Relaxed crystal structures

PtSi (P213), relaxed in r2SCAN:
{"group": "P2_13", "cell": {"a": 4.933}, "sites": [["Pt", "4a", 0.0462, 0.0462, 0.0462], ["Si", "4a", 0.4355, 0.4355, 0.4355]]}

VSi (P213), relaxed in r2SCAN:
{"group": "P2_13", "cell": {"a": 4.711}, "sites": [["V", "4a", 0.1115, 0.1115, 0.1115], ["Si", "4a", 0.4027, 0.4027, 0.4027]]}

TcSi (P213), relaxed in revTPSS:
{"group": "P2_13", "cell": {"a": 4.729}, "sites": [["Tc", "4a", 0.1134, 0.1134, 0.1134], ["Si", "4a", 0.4044, 0.4044, 0.4044]]}

ReRu3Si4 (R3), relaxed in r2SCAN:
{"group": "R3", "cell": {"a": 6.683, "c": 8.164}, "sites": [["Re", "3a", 0, 0, 0], ["Ru", "9b", 0.0075, 0.7529, 0.4922], ["Si", "3a", 0, 0, 0.7056], ["Si", "9b", 0.1091, 0.3973, 0.923]]}
